Relaxed crystal structures

InIr2O6 (P21/m), relaxed in SCAN:
{"group": "P2_1/m", "cell": {"a": 4.728, "b": 8.91, "c": 4.872, "beta": 90.62}, "sites": [["In", "2e", 0.0106, 0.25, 0.2065], ["Ir", "4f", 0.4972, 0.078, 0.7193], ["O", "2e", 0.2738, 0.25, 0.568], ["O", "2e", 0.7121, 0.25, 0.8701], ["O", "4f", 0.2381, 0.5793, 0.5867], ["O", "4f", 0.2857, 0.077, 0.0596]]}
